Relaxed surfaces of Ca2Ni16Ga (R3m)

Miller indices refer to the conventional cell with roughly a = 8.3 Å, c = 12.1 Å. A slab's termination, or an adsorbate's site, needn't be the most stable one. Unless it was free, the lattice is the bulk crystal's, which may come from another functional.

A (10-11) slab (4 Ca, 2 Ga and 32 Ni atoms, net moment 17.5 μB), relaxed in r2SCAN with the first 13 atoms held:
38
Lattice="6.2286 0 0 -0.7393 6.1846 0 0 0 26.3833" pbc="T T F"
Ga -0.285 5.782 11.178
Ni 2.743 3.094 11.506
Ni 0.47 3.495 12.378
Ni 2.074 5.303 12.378
Ni 1.633 1.281 12.692
Ca 4.746 1.316 12.724
Ni 4.411 4.411 12.692
Ni 0.096 5.443 13.66
Ni 2.743 0.294 14.62
Ca 2.365 3.429 14.623
Ni 5.523 3.426 14.62
Ni 0.47 1.204 14.927
Ni 4.35 5.575 14.927
Ni 0.914 4.717 7.646
Ca 3.128 2.752 8.329
Ni 0.055 2.77 8.555
Ni 2.746 5.801 8.555
Ni 1.172 0.531 8.808
Ni 5.101 4.958 8.808
Ni 5.125 0.98 9.628
Ni 1.231 4.436 9.972
Ni 2.814 0.766 10.567
Ni 0.829 2.018 10.595
Ni 5.062 3.299 10.567
Ni 3.584 5.122 10.595
Ni 4.424 1.602 15.815
Ni 0.447 5.132 16.093
Ni 2.103 1.396 16.71
Ni 0.11 2.705 16.729
Ni 4.353 3.931 16.71
Ni 2.817 5.754 16.729
Ga 5.937 0.259 17.388
Ni 2.025 3.731 17.681
Ni -0.262 4.204 18.471
Ni 1.284 5.945 18.471
Ni 0.9 1.922 18.741
Ni 3.687 5.063 18.741
Ca 3.993 1.985 18.976

A (10-11) slab (4 Ca, 2 Ga and 32 Ni atoms, net moment 17.4 μB), relaxed in r2SCAN with the first 13 atoms held:
38
Lattice="6.2286 0 0 -0.7393 6.1846 0 0 0 26.3591" pbc="T T F"
Ni 1.209 2.839 11.417
Ni 2.814 4.647 11.417
Ni 2.372 0.625 11.731
Ni 5.151 3.755 11.731
Ca 5.485 0.66 11.763
Ni 0.835 4.787 12.699
Ni 0.034 2.77 13.66
Ca 3.104 2.773 13.663
Ni 2.743 5.822 13.66
Ni 1.209 0.547 13.967
Ni 5.089 4.919 13.967
Ni 5.151 0.957 14.844
Ni 1.216 4.45 15.17
Ca 3.824 2.134 7.46
Ni 0.752 2.139 7.61
Ni 3.455 5.184 7.61
Ni -0.348 4.287 7.869
Ni 1.192 6.021 7.869
Ni 5.862 0.325 8.648
Ni 1.959 3.789 9.02
Ni 3.539 0.093 9.624
Ni 1.564 1.366 9.61
Ni 5.817 2.66 9.624
Ni 4.318 4.469 9.61
Ga 0.453 5.127 10.222
Ni 3.479 2.441 10.54
Ni 2.843 0.737 15.776
Ni 0.845 2.039 15.758
Ni 5.095 3.274 15.776
Ni 3.565 5.103 15.758
Ga -0.314 5.808 16.345
Ni 2.781 3.06 16.711
Ni 0.506 3.513 17.538
Ni 2.061 5.265 17.538
Ni 1.61 1.266 17.805
Ni 4.423 4.436 17.805
Ca 4.723 1.337 18.113
Ni 0.043 5.49 18.73

A (11-20) slab (6 Ca, 3 Ga and 48 Ni atoms, net moment 26.9 μB), relaxed in r2SCAN with the first 19 atoms held:
57
Lattice="6.2286 0 0 1.4786 9.1987 0 0 0 26.2156" pbc="T T F"
Ni 3.534 0.501 11.645
Ni 1.176 1.395 11.645
Ga 5.035 2.293 11.645
Ca 0.744 4.605 11.645
Ni 3.856 4.557 11.645
Ca 3.124 7.446 11.645
Ni 6.195 7.441 11.645
Ni 5.889 0.046 12.853
Ni 2.676 2.739 12.857
Ni 5.019 5.994 13.359
Ni 2.007 0.513 13.686
Ni 6.567 2.286 13.687
Ni 4.654 3.7 13.717
Ni 2.746 5.112 13.739
Ni 7.307 6.885 13.737
Ni 5.393 8.299 13.707
Ni 4.28 1.395 14.065
Ni 6.629 4.646 14.571
Ni 3.415 7.338 14.567
Ca 2.394 2.896 7.487
Ni 1.94 5.984 7.476
Ga 5.774 6.852 7.547
Ca 1.496 9.149 7.498
Ni 5.378 2.931 7.599
Ni 4.687 9.064 7.589
Ni 4.26 5.101 7.797
Ni 6.619 4.695 8.638
Ni 3.437 7.296 8.658
Ni 4.285 1.386 9.183
Ni 0.369 2.279 9.548
Ni 7.329 6.903 9.544
Ni 2.008 0.526 9.552
Ni 4.705 3.69 9.643
Ni 2.714 5.108 9.577
Ni 5.375 8.293 9.628
Ni 5.029 5.996 10.01
Ni 5.89 0.056 10.423
Ni 2.689 2.721 10.426
Ca 6.226 0.027 15.688
Ca 2.4 2.833 15.69
Ni 4.266 5.102 15.698
Ga 5.792 6.906 15.711
Ni 5.48 2.857 15.795
Ni 1.918 5.996 15.808
Ni 4.582 9.156 15.799
Ni 6.78 4.486 17.22
Ni 3.27 7.514 17.214
Ni 4.292 1.401 17.559
Ni 2.067 0.623 17.833
Ni 6.513 2.185 17.827
Ni 4.597 3.698 17.782
Ni 2.797 5.192 17.794
Ni 5.019 5.992 17.796
Ni 7.259 6.809 17.802
Ni 5.445 8.302 17.805
Ni 7.61 9.092 18.349
Ni 2.446 2.915 18.35

A (01-12) slab (6 Ca, 3 Ga and 48 Ni atoms, net moment 27 μB), relaxed in r2SCAN with the first 19 atoms held:
57
Lattice="6.2286 0 0 0 8.2694 0 0 0 27.9643" pbc="T T F"
Ni 0.835 2.072 12.109
Ni 0.835 6.197 12.109
Ni 1.633 0 12.966
Ca 4.746 0 13.014
Ni 5.089 2.926 13.055
Ni 5.089 5.343 13.055
Ni 2.743 2.094 13.521
Ni 1.216 4.135 13.51
Ni 2.743 6.176 13.521
Ni 0.47 1.714 14.403
Ni 3.574 4.135 14.404
Ni 0.47 6.555 14.403
Ni 4.411 2.093 15.294
Ga 5.943 4.135 15.301
Ni 4.411 6.177 15.294
Ni 2.074 2.923 15.747
Ni 2.074 5.347 15.747
Ca 2.365 0 15.855
Ni 5.523 0 15.851
Ni 1.616 2.035 7.563
Ni 1.616 6.234 7.563
Ca 5.434 4.135 8.218
Ni 2.295 4.135 8.449
Ni 5.873 1.189 8.559
Ni 5.873 7.081 8.559
Ni 1.989 0 8.883
Ni 3.468 2.065 8.998
Ni 3.468 6.205 8.998
Ni 4.282 0 9.777
Ni 1.204 2.437 9.785
Ni 1.204 5.832 9.785
Ga 0.485 0 10.706
Ni 5.149 2.048 10.69
Ni 5.149 6.221 10.69
Ni 2.815 1.21 11.182
Ni 0.027 4.135 11.236
Ni 2.815 7.059 11.182
Ca 3.115 4.135 11.262
Ni 0.103 2.065 16.731
Ni 0.103 6.205 16.731
Ni 4.362 1.201 17.62
Ni 0.889 4.135 17.594
Ca 4.007 4.135 17.563
Ni 4.362 7.068 17.62
Ni 0.441 0 18.086
Ni 2.022 2.059 18.105
Ni 2.022 6.211 18.105
Ni 2.873 0 18.998
Ni 5.945 2.378 19.081
Ni 5.945 5.891 19.081
Ni 3.698 2.078 19.79
Ni 3.698 6.191 19.79
Ga 5.164 0 19.982
Ni 1.29 1.163 20.187
Ni 4.805 4.135 20.195
Ni 1.29 7.106 20.187
Ca 1.69 4.135 20.509

A (0001) slab (6 Ca, 3 Ga and 48 Ni atoms, net moment 27.3 μB), relaxed in r2SCAN with the first 19 atoms held:
57
Lattice="8.2694 0 0 -4.1347 7.1615 0 0 0 26.0366" pbc="T T F"
Ga 0 4.774 11.51
Ni 2.094 1.209 12.201
Ni 6.176 1.209 12.201
Ni 4.135 4.744 12.201
Ni 4.135 0.005 12.344
Ni 2.072 3.578 12.344
Ni 6.197 3.578 12.344
Ni 0 2.416 12.489
Ni -2.042 5.953 12.489
Ni 2.042 5.953 12.489
Ni 4.135 2.387 13.173
Ca 0 0 14.233
Ni 2.923 0.292 14.337
Ni 5.347 0.292 14.337
Ni 1.714 2.385 14.337
Ni 6.555 2.385 14.337
Ni 2.926 4.485 14.337
Ni 5.343 4.485 14.337
Ca 0 4.774 14.526
Ga 0 0 7.57
Ni 0 2.357 8.304
Ni -2.093 5.983 8.304
Ni 2.093 5.983 8.304
Ni 4.135 0.03 8.362
Ni 2.094 3.566 8.362
Ni 6.176 3.566 8.362
Ni 1.989 1.148 8.597
Ni 6.28 1.148 8.597
Ni 4.135 4.865 8.597
Ni 0 4.774 9.077
Ca 4.135 2.387 10.246
Ni -1.187 2.683 10.339
Ni 1.187 2.683 10.339
Ni -2.404 4.792 10.339
Ni 2.404 4.792 10.339
Ni -1.218 6.847 10.339
Ni 1.218 6.847 10.339
Ca 0 0 10.562
Ga 4.135 2.387 15.523
Ni 0 2.367 16.162
Ni -2.085 5.978 16.162
Ni 2.085 5.978 16.162
Ni 2.071 1.196 16.333
Ni 6.198 1.196 16.333
Ni 4.135 4.77 16.333
Ni 4.135 0.025 16.531
Ni 2.089 3.568 16.531
Ni 6.18 3.568 16.531
Ni 0 0 17.422
Ni -1.157 2.053 18.249
Ni 1.157 2.053 18.249
Ni -2.935 5.133 18.249
Ni 2.935 5.133 18.249
Ni -1.778 7.137 18.249
Ni 1.778 7.137 18.249
Ca 0 4.774 18.34
Ca 4.135 2.387 18.613

A (11-23) slab (8 Ca, 4 Ga and 64 Ni atoms, net moment 36.2 μB), relaxed in r2SCAN with the first 27 atoms held:
76
Lattice="6.2286 0 0 -0.7393 13.2293 0 0 0 27.011" pbc="T T F"
Ca 2.365 4.188 11.993
Ni 5.523 4.186 11.989
Ni 2.004 10.815 11.952
Ni 0.096 6.418 12.076
Ni 2.835 13.036 12.07
Ni 4.411 2.031 12.195
Ni 0.894 8.659 12.16
Ca 4.006 8.676 12.204
Ga 5.943 0.118 12.912
Ni 2.074 1.41 12.908
Ni -0.269 10.766 12.911
Ni 4.35 5.946 13.26
Ni 2.004 6.889 13.408
Ni 0.096 2.55 13.511
Ni 3.672 11.43 13.615
Ni 1.335 12.366 13.751
Ni 4.35 3.68 14.1
Ni 0.476 4.971 14.107
Ni -0.269 7.551 14.103
Ni 2.004 3.062 14.827
Ni 2.835 5.282 14.945
Ca 1.626 9.663 14.868
Ni 4.784 9.662 14.864
Ni 0.894 0.906 15.035
Ni -0.643 11.894 14.951
Ca 4.006 0.922 15.079
Ni 3.672 7.506 15.07
Ni 5.161 8.24 7.68
Ni 0.883 4.875 7.819
Ni 2.684 9.137 7.795
Ni 1.261 7.222 8.443
Ni 0.461 9.773 8.387
Ni 5.151 6.007 8.473
Ca 2.399 12.048 9.01
Ca 4.708 3.115 9.134
Ni 0.9 0.91 9.211
Ni 2.737 5.333 9.168
Ni 3.577 7.55 9.202
Ni -0.649 11.937 9.183
Ni 1.578 3.202 9.337
Ni 4.395 9.832 9.311
Ni 0.475 5.23 10.042
Ga -0.268 7.872 10.073
Ni 2.075 9.194 10.053
Ni 5.145 0.473 10.438
Ni 2.738 1.449 10.566
Ni 0.08 10.295 10.648
Ni 4.411 5.934 10.758
Ni 2.081 6.904 10.921
Ni 0.45 2.111 11.196
Ni 4.316 11.428 11.211
Ni 0.495 12.731 11.214
Ni 5.98 3 15.803
Ga 5.173 5.6 15.792
Ni 1.362 6.878 15.789
Ni 3.635 11.391 16.12
Ni 1.265 12.387 16.277
Ni 5.604 8.028 16.383
Ni 3.68 3.638 16.466
Ni 1.29 4.616 16.591
Ni 3.598 9.093 16.935
Ni -0.317 10.452 16.937
Ni 5.194 13.055 17.049
Ni 4.817 1.855 17.603
Ni 1.309 8.464 17.665
Ca 1.686 1.963 17.843
Ni 5.54 4.154 17.798
Ni 0.105 6.383 17.848
Ni 2.096 10.739 17.756
Ni 2.95 12.971 17.85
Ca 3.237 6.253 18.1
Ni 0.489 12.186 18.533
Ni 5.233 8.606 18.616
Ga 4.419 11.129 18.727
Ni 3.002 9.165 19.207
Ni 0.625 10.002 19.361

A (21-31) slab (8 Ca, 4 Ga and 64 Ni atoms, net moment 36.3 μB), relaxed in r2SCAN with the first 29 atoms held:
76
Lattice="6.2286 0 0 2.2179 14.4042 0 0 0 26.4972" pbc="T T F"
Ni 0.4 2.423 11.24
Ni 5.393 6.171 11.462
Ni 4.154 9.9 11.691
Ni 3.485 7.53 11.846
Ni 5.456 0.349 11.88
Ca 2.385 0.353 11.881
Ni 3.415 5.004 12.01
Ni 1.817 9.228 12.356
Ni 4.274 2.512 12.528
Ni 5.759 8.266 12.463
Ni 1.915 3.369 12.785
Ni 6.132 10.574 12.791
Ga 5.775 4.228 13.043
Ni 6.498 12.874 13.107
Ni 4.225 11.921 13.217
Ni 0.4 1.729 13.555
Ca 1.483 6.443 13.706
Ni 4.596 6.397 13.693
Ni 2.557 13.619 13.725
Ni 1.879 11.235 13.881
Ni 4.654 0.579 14.102
Ni 3.415 4.308 14.332
Ni 2.746 1.938 14.487
Ca 3.864 9.165 14.522
Ni 6.934 9.16 14.521
Ni 4.894 13.815 14.65
Ni 1.078 3.635 14.997
Ni 5.019 2.673 15.104
Ni 5.752 11.324 15.169
Ni 5.291 7.309 7.679
Ni 3.424 8.671 8.046
Ni 5.633 9.569 8.167
Ni 1.713 10.325 8.46
Ni 7.338 8.004 8.638
Ni 2.117 12.687 8.599
Ni 6.151 11.76 8.858
Ca 3.082 5.785 9.104
Ni 3.929 10.891 9.149
Ni 2.517 1.164 9.304
Ni 6.182 5.938 9.318
Ni 4.292 13.255 9.27
Ni 0.311 0.398 9.747
Ni 6.547 13.893 9.739
Ni 4.958 8.044 9.92
Ni 4.597 1.757 10.196
Ni 2.651 9.011 10.159
Ni 5.054 4.044 10.534
Ga 6.481 9.804 10.459
Ni 2.74 3.115 10.615
Ni 1.173 7.302 10.914
Ni 5.304 11.996 11.023
Ni 1.093 4.802 11.063
Ca 2.199 12.028 11.165
Ni 5.43 5.005 15.363
Ni 3.414 12.177 15.434
Ni 5.761 7.317 15.675
Ga 7.256 13.049 15.72
Ni 3.445 6.327 15.838
Ni 1.863 10.529 16.179
Ni 3.814 0.742 16.276
Ca 0.717 0.846 16.411
Ni 1.834 8.044 16.376
Ni 1.123 5.682 16.617
Ni 6.099 9.409 16.691
Ni 4.957 13.08 16.945
Ni 6.107 3.7 17.088
Ca 3.123 3.606 17.191
Ni 4.199 10.737 17.152
Ni 4.161 8.165 17.341
Ni 5.003 5.837 17.539
Ni 2.534 12.384 17.557
Ni 6.499 11.498 17.688
Ni 2.666 6.586 18.11
Ga 6.516 7.461 18.284
Ni 5.467 9.605 18.834
Ca 2.271 9.668 18.957

A (01-11) slab (10 Ca, 5 Ga and 80 Ni atoms, net moment 46.4 μB), relaxed in r2SCAN with the first 33 atoms held:
95
Lattice="8.2694 0 0 -4.1347 13.9751 0 0 0 24.8935" pbc="T T F"
Ga 0 1.84 10.757
Ni 4.135 2.417 11.138
Ni 0 7.353 11.234
Ni 4.135 11.875 11.18
Ni 4.135 7.926 11.61
Ni -2.923 13.733 11.955
Ni 2.923 13.733 11.955
Ni 2.094 6.487 12.123
Ni 6.176 6.487 12.123
Ni 2.072 1.943 12.212
Ni 6.197 1.943 12.212
Ni -1.714 8.924 12.208
Ni 1.714 8.924 12.208
Ca 0 13.494 12.153
Ca 0 4.43 12.303
Ni -2.093 11.377 12.296
Ni 2.093 11.377 12.296
Ni 2.926 4.118 12.455
Ni 5.343 4.118 12.455
Ga 4.135 9.933 12.807
Ni 4.135 5.993 13.23
Ni 0 10.511 13.188
Ni 0 1.471 13.284
Ni 4.135 2.045 13.66
Ni 2.923 7.852 14.005
Ni 5.347 7.852 14.005
Ni 2.094 0.606 14.173
Ni 6.176 0.606 14.173
Ca 0 7.612 14.202
Ni 1.714 3.042 14.258
Ni 6.555 3.042 14.258
Ni -2.063 10.036 14.262
Ni 2.063 10.036 14.262
Ni 0 5.644 7.862
Ca 4.135 11.303 7.92
Ca 4.135 2.069 8.064
Ni 1.97 4.34 8.121
Ni 6.299 4.34 8.121
Ni 2.215 6.819 8.05
Ni 6.055 6.819 8.05
Ni -1.179 11.455 8.084
Ni 1.179 11.455 8.084
Ni -2.138 13.632 8.122
Ni 2.138 13.632 8.122
Ni -1.955 9.287 8.333
Ni 1.955 9.287 8.333
Ni 1.2 1.882 8.453
Ni 7.07 1.882 8.453
Ga 0 7.851 8.589
Ni 4.135 8.366 8.96
Ni 0 13.279 9.147
Ni 0 3.742 9.221
Ni 4.135 13.803 9.553
Ca 4.135 5.448 9.992
Ni -1.231 5.643 9.971
Ni 1.231 5.643 9.971
Ni 2.447 0.814 10.138
Ni 5.823 0.814 10.138
Ni -2.103 12.372 10.065
Ni 2.103 12.372 10.065
Ni 2.087 3.269 10.234
Ni 6.182 3.269 10.234
Ni -2.106 7.822 10.152
Ni 2.106 7.822 10.152
Ni -2.934 10.02 10.385
Ni 2.934 10.02 10.385
Ca 0 10.306 10.363
Ca 4.135 12.498 14.328
Ni 2.107 5.504 14.355
Ni 6.162 5.504 14.355
Ni -1.212 12.203 14.468
Ni 1.212 12.203 14.468
Ga 4.135 4.084 14.849
Ni 4.135 0.101 15.256
Ni 0 4.559 15.269
Ni 4.135 9.607 15.473
Ni 0 10.195 15.665
Ni 2.916 1.936 15.982
Ni 5.354 1.936 15.982
Ni -2.004 8.653 16.099
Ni 2.004 8.653 16.099
Ni 2.145 4.228 16.32
Ni 6.124 4.228 16.32
Ni -2.085 13.492 16.302
Ni 2.085 13.492 16.302
Ca 0 1.746 16.418
Ni -1.183 6.374 16.387
Ni 1.183 6.374 16.387
Ni -2.264 11.072 16.372
Ni 2.264 11.072 16.372
Ca 4.135 6.657 16.617
Ga 0 12.246 16.848
Ni 4.135 12.411 17.025
Ni 0 8.264 17.118
Ni 4.135 3.513 17.235
